Relaxed structures from a DFT study of one Pt atom on free-standing monolayer h-BN with a 21.8° tilt boundary of pentagons and heptagons, with N-N bonds

They can include metastable forms and reference structures, such as a clean host or a free molecule. Learned potentials proposed many of the starting structures, and made any amorphous part.

A slab (B48N48Pt), relaxed in r2SCAN+rVV10:
97
Lattice="13.253 0 0 0 19.338 0 0 0 14" pbc="T T F"
Pt 11.863 1.201 4.974
B 10.404 1.129 6.664
N 9.544 19.317 6.75
N 11.827 0.667 6.873
N 2.933 19.322 6.865
B 3.797 1.087 7.032
B 3.796 18.212 6.977
N 5.169 18.604 7.038
N 5.168 0.694 7.075
B 10.393 18.25 7.101
B 1.54 19.324 7.128
B 8.168 19.328 7.109
B 12.839 1.707 7.182
N 9.929 2.377 7.164
N 3.301 16.921 7.205
N 11.779 18.625 7.178
N 0.976 1.345 7.309
N 7.598 1.345 7.276
B 6.189 1.66 7.308
N 3.308 2.37 7.3
B 6.185 17.645 7.309
N 0.965 17.963 7.285
B 1.885 2.5 7.443
B 8.514 2.498 7.384
B 1.877 16.799 7.377
B 12.815 17.649 7.365
N 7.592 17.976 7.356
N 5.694 3.03 7.541
N 12.317 3.034 7.526
B 10.897 3.367 7.531
B 4.277 15.916 7.509
N 5.689 16.267 7.502
B 8.495 16.826 7.516
N 9.923 16.98 7.45
B 4.283 3.375 7.587
N 12.316 16.292 7.618
N 1.409 3.826 7.747
N 8.041 3.818 7.743
N 1.406 15.472 7.695
B 10.899 15.959 7.689
B 6.629 4.096 7.804
B 13.248 4.1 7.807
N 3.795 14.602 7.842
B 6.619 15.198 7.779
B 13.248 15.205 7.81
N 8.03 15.486 7.774
N 3.799 4.687 7.925
N 10.424 4.672 7.924
B 2.36 14.401 7.922
B 2.363 4.89 7.994
B 8.99 4.882 7.992
B 8.984 14.422 8.017
N 10.421 14.634 7.977
N 6.157 5.436 8.104
N 12.78 5.436 8.116
B 4.746 13.539 8.096
N 6.152 13.853 8.054
N 12.778 13.865 8.098
B 11.373 5.74 8.172
B 4.752 5.75 8.163
B 11.372 13.557 8.176
N 1.883 6.198 8.346
N 8.511 6.192 8.345
B 0.46 12.799 8.345
B 7.085 12.799 8.348
N 1.881 13.095 8.279
N 8.506 13.103 8.327
B 0.461 6.494 8.39
B 7.09 6.493 8.381
N 4.283 12.199 8.393
N 10.91 12.211 8.444
N 4.286 7.092 8.451
N 10.911 7.086 8.458
B 2.858 7.225 8.614
B 9.483 7.221 8.614
B 5.195 8.237 8.617
B 11.819 8.235 8.625
B 5.193 11.056 8.588
B 11.818 11.06 8.609
N 6.602 11.444 8.628
N 13.229 11.445 8.63
B 2.856 12.069 8.557
B 9.481 12.075 8.597
N 6.604 7.851 8.654
N 13.229 7.851 8.664
N 4.646 9.649 8.73
N 11.272 9.649 8.74
B 0.973 10.48 8.941
B 7.598 10.479 8.943
N 2.373 8.476 9.026
N 8.998 8.474 9.022
B 0.974 8.82 8.962
B 7.6 8.819 8.956
B 9.829 9.649 8.958
B 3.204 9.65 8.952
N 2.372 10.826 8.992
N 8.996 10.824 9.004

A slab (B48N48Pt), relaxed in r2SCAN+rVV10:
97
Lattice="13.253 0 0 0 19.338 0 0 0 14" pbc="T T F"
N 11.68 18.243 5.215
B 12.616 17.124 5.262
N 0.773 17.497 5.453
N 12.164 15.828 5.665
B 1.819 16.617 5.936
B 10.425 18.217 5.936
B 10.777 15.746 6.103
N 9.865 16.897 6.095
B 13.184 14.921 6.159
N 1.364 15.255 6.158
N 3.209 16.983 6.255
B 4.217 15.959 6.513
B 8.477 16.825 6.51
N 9.732 0.009 6.57
N 5.639 16.317 6.634
B 3.661 18.299 6.615
B 2.33 14.301 6.66
N 10.343 14.516 6.692
N 3.761 14.592 6.711
B 6.149 17.709 6.673
N 7.596 18.021 6.655
N 5.076 18.669 6.741
Pt 13.072 18.708 6.692
B 8.278 0.014 6.8
N 12.731 13.694 6.762
N 7.991 15.491 6.784
B 6.575 15.232 6.856
B 11.318 13.468 6.989
B 8.928 14.395 6.969
N 2.843 0.066 7.057
B 4.715 13.565 7.114
N 6.116 13.888 7.145
N 5.141 0.705 7.167
B 10.578 1.012 7.196
N 7.665 1.335 7.202
N 1.855 13.041 7.16
B 1.472 0.346 7.303
B 6.227 1.643 7.343
B 0.432 12.739 7.259
B 3.783 1.096 7.409
N 11.973 0.764 7.5
B 8.578 2.476 7.496
N 4.266 12.24 7.501
B 7.048 12.854 7.527
N 8.467 13.131 7.453
N 10.015 2.286 7.585
B 2.839 12.107 7.644
N 10.874 12.219 7.564
N 5.748 3.023 7.689
N 8.093 3.832 7.752
B 6.678 4.12 7.817
N 13.213 11.482 7.834
B 9.452 12.134 7.806
N 1.03 1.551 7.927
B 12.852 1.811 7.911
N 3.366 2.358 7.887
B 4.351 3.386 7.928
B 5.178 11.141 7.889
B 11.799 11.115 7.902
N 6.58 11.53 7.933
B 10.925 3.366 7.954
B 9.017 4.929 8
N 6.194 5.488 8.027
B 1.966 2.613 8.086
N 12.344 3.123 8.136
N 10.446 4.716 8.089
N 3.855 4.731 8.178
B 4.794 5.822 8.174
N 8.532 6.272 8.194
B 7.113 6.578 8.18
N 4.647 9.762 8.216
N 1.466 3.925 8.321
B 0.04 4.192 8.301
B 2.425 4.987 8.335
B 11.394 5.814 8.269
N 4.313 7.191 8.327
N 10.926 7.182 8.325
N 6.619 7.957 8.308
B 5.21 8.349 8.28
N 11.263 9.752 8.271
B 0.971 10.609 8.332
N 2.367 10.961 8.296
N 12.807 5.539 8.37
B 9.492 7.329 8.398
B 11.83 8.347 8.378
B 7.58 10.605 8.359
N 8.979 10.953 8.396
N 1.923 6.32 8.487
B 0.492 6.618 8.486
N 13.245 7.991 8.534
B 7.6 8.954 8.531
B 3.212 9.805 8.469
B 9.819 9.78 8.479
B 2.895 7.37 8.551
N 8.994 8.616 8.656
B 0.993 8.989 8.674
N 2.399 8.663 8.785

A slab (B48N48Pt), relaxed in r2SCAN+rVV10:
97
Lattice="13.253 0 0 0 19.338 0 0 0 14" pbc="T T F"
Pt 11.859 18.212 4.956
B 10.404 18.23 6.647
N 9.545 0.039 6.772
N 2.933 0.03 6.873
N 11.826 18.686 6.871
B 3.796 1.135 7.023
B 3.796 18.259 7.002
B 1.54 0.021 7.138
B 8.167 0.018 7.125
N 5.168 0.742 7.07
N 9.928 16.966 7.107
B 12.838 17.637 7.147
N 5.167 18.651 7.061
N 11.779 0.717 7.221
B 10.393 1.094 7.159
N 3.307 16.969 7.232
N 0.965 1.377 7.335
N 3.3 2.418 7.288
B 8.514 16.842 7.328
B 6.189 17.68 7.27
N 0.976 17.996 7.28
N 7.597 17.997 7.25
N 7.592 1.363 7.41
B 6.185 1.694 7.367
B 12.815 1.689 7.427
B 1.885 16.837 7.38
N 9.923 2.353 7.543
B 1.877 2.538 7.456
B 4.283 15.959 7.506
B 10.896 15.97 7.457
N 5.694 16.305 7.468
N 12.316 16.303 7.457
B 8.494 2.508 7.601
N 5.689 3.068 7.59
B 4.277 3.418 7.604
N 12.315 3.041 7.71
B 6.629 15.236 7.72
B 13.248 15.233 7.724
N 1.409 15.507 7.661
N 8.04 15.516 7.66
B 10.899 3.372 7.79
N 1.406 3.86 7.793
N 3.799 14.644 7.831
N 10.424 14.66 7.834
N 8.029 3.845 7.874
B 6.618 4.134 7.877
B 13.248 4.127 7.909
N 3.795 4.729 7.945
B 2.362 14.442 7.902
B 8.989 14.45 7.902
B 2.36 4.93 8.024
N 6.157 13.895 8.016
N 12.78 13.896 8.028
N 10.421 4.696 8.082
B 8.983 4.909 8.121
B 4.751 13.582 8.077
B 11.373 13.593 8.087
N 6.151 5.479 8.151
N 12.778 5.467 8.196
B 4.746 5.794 8.19
B 11.372 5.775 8.27
B 0.46 12.84 8.31
B 7.09 12.841 8.302
N 1.882 13.135 8.257
N 8.51 13.141 8.257
N 1.881 6.239 8.375
N 8.506 6.23 8.423
B 0.459 6.535 8.431
B 7.085 6.535 8.433
N 4.285 12.244 8.381
N 10.911 12.25 8.389
N 4.283 7.137 8.467
N 10.909 7.125 8.517
B 2.857 12.114 8.544
B 9.483 12.118 8.544
B 2.855 7.271 8.631
B 5.193 8.284 8.631
B 5.194 11.103 8.577
B 11.819 11.105 8.585
N 6.604 11.489 8.601
N 13.229 11.489 8.611
B 9.481 7.264 8.67
N 6.602 7.897 8.683
N 13.228 7.895 8.686
B 11.818 8.28 8.651
N 4.646 9.695 8.731
N 11.271 9.694 8.74
B 0.973 10.528 8.935
B 7.599 10.529 8.928
N 2.371 8.524 9.035
N 8.996 8.525 9.044
B 0.973 8.868 8.97
B 7.598 8.87 8.971
B 3.204 9.698 8.953
B 9.829 9.699 8.956
N 2.372 10.873 8.985
N 8.997 10.875 8.979
